Relaxed structures: Fm-3m Ag(111) on Fm-3m Yb(111)

7 cells of Ag(111) on 4 of Yb(111), with [3-1-2] along [10-1]; the film is strained by −0.9% and −0.9% in the plane and +0.9% along its normal. The learned potential PET-MAD placed the film on the substrate, for up to three pairs of terminations. DFT then relaxed up to 6 Å on each side of the interface, with the rest of the substrate held and the rest of the film rigid, and the same atoms of each slab alone.

The interface (Ag35Yb16), relaxed in r2SCAN+rVV10:
51
Lattice="7.5654 0 0 -3.7827 6.5518 0 0 0 35.84" pbc="T T F"
Yb -0.001 0.013 7.065
Yb 3.781 0.013 7.065
Yb -1.893 3.289 7.065
Yb 1.89 3.289 7.065
Yb 1.893 1.096 10.224
Yb 5.676 1.096 10.224
Yb 0.002 4.372 10.224
Yb 3.785 4.372 10.224
Yb 0 2.177 13.266
Yb 3.785 2.183 13.267
Yb -1.885 5.459 13.269
Yb 1.892 5.455 13.272
Yb 3.78 0.015 16.341
Yb 1.876 3.239 16.333
Yb 5.664 3.273 16.33
Yb 3.778 6.527 16.333
Ag 1.55 1.575 18.84
Ag 4.167 2.607 18.835
Ag -2.65 5.342 18.847
Ag 6.367 0.878 18.892
Ag -0.422 3.583 18.888
Ag 2.192 4.641 18.9
Ag -0.033 6.36 19.159
Ag -0.024 2.004 21.305
Ag 2.669 2.936 21.29
Ag -2.188 3.868 21.288
Ag 3.219 5.757 21.309
Ag 2.1 0.13 21.366
Ag 4.843 1.094 21.371
Ag 0.528 4.787 21.379
Ag 0.514 0.438 23.695
Ag 3.216 1.374 23.695
Ag 5.918 2.31 23.695
Ag 1.055 3.246 23.695
Ag 3.757 4.182 23.695
Ag -1.107 5.118 23.695
Ag 1.595 6.054 23.695
Ag 6.463 0.749 26.064
Ag 1.6 1.685 26.064
Ag 4.302 2.621 26.064
Ag -0.562 3.557 26.064
Ag 2.14 4.493 26.064
Ag -2.723 5.429 26.064
Ag -0.021 6.365 26.064
Ag 2.138 0.127 28.445
Ag 4.84 1.063 28.445
Ag -0.024 1.999 28.445
Ag 2.678 2.935 28.445
Ag -2.185 3.87 28.445
Ag 0.517 4.806 28.445
Ag 3.219 5.742 28.445

The strained slab of Fm-3m Ag(111) alone (Ag35), relaxed in r2SCAN+rVV10:
35
Lattice="7.5654 0 0 -3.7827 6.5518 0 0 0 23.04" pbc="T T F"
Ag 6.458 0.753 6.769
Ag 1.594 1.69 6.769
Ag 4.296 2.625 6.77
Ag -0.571 3.56 6.772
Ag 2.132 4.497 6.772
Ag -2.731 5.434 6.773
Ag -0.028 6.369 6.769
Ag 2.133 0.128 9.155
Ag 4.832 1.064 9.155
Ag -0.03 1.998 9.155
Ag 2.671 2.937 9.155
Ag -2.192 3.872 9.158
Ag 0.509 4.806 9.156
Ag 3.211 5.745 9.157
Ag 0.509 0.446 11.522
Ag 3.211 1.382 11.522
Ag 5.913 2.318 11.522
Ag 1.05 3.254 11.522
Ag 3.752 4.19 11.522
Ag -1.112 5.126 11.522
Ag 1.59 6.062 11.522
Ag 6.458 0.757 13.891
Ag 1.595 1.693 13.891
Ag 4.297 2.629 13.891
Ag -0.567 3.565 13.891
Ag 2.135 4.501 13.891
Ag -2.728 5.437 13.891
Ag -0.026 6.373 13.891
Ag 2.133 0.135 16.271
Ag 4.835 1.071 16.271
Ag -0.029 2.006 16.271
Ag 2.673 2.942 16.271
Ag -2.19 3.878 16.271
Ag 0.512 4.814 16.271
Ag 3.214 5.75 16.271
